Relaxed crystal structures

Na3MgSbTe (R3m), relaxed in r2SCAN+rVV10:
{"group": "R3m", "cell": {"a": 4.955, "c": 24.906}, "sites": [["Na", "3a", 0, 0, 0.12], ["Na", "3a", 0, 0, 0.6187], ["Na", "3a", 0, 0, 0.8721], ["Mg", "3a", 0, 0, 0.3681], ["Sb", "3a", 0, 0, 0], ["Te", "3a", 0, 0, 0.4899]]}

NaCuTe (I4mm), relaxed in r2SCAN+rVV10:
{"group": "I4mm", "cell": {"a": 6.141, "c": 14.077}, "sites": [["Na", "2a", 0, 0, 0], ["Na", "2a", 0, 0, 0.4696], ["Na", "4b", 0, 0.5, 0.1608], ["Cu", "8c", 0.2206, 0.2206, 0.8239], ["Te", "2a", 0, 0, 0.2231], ["Te", "2a", 0, 0, 0.6953], ["Te", "4b", 0, 0.5, 0.4335]]}
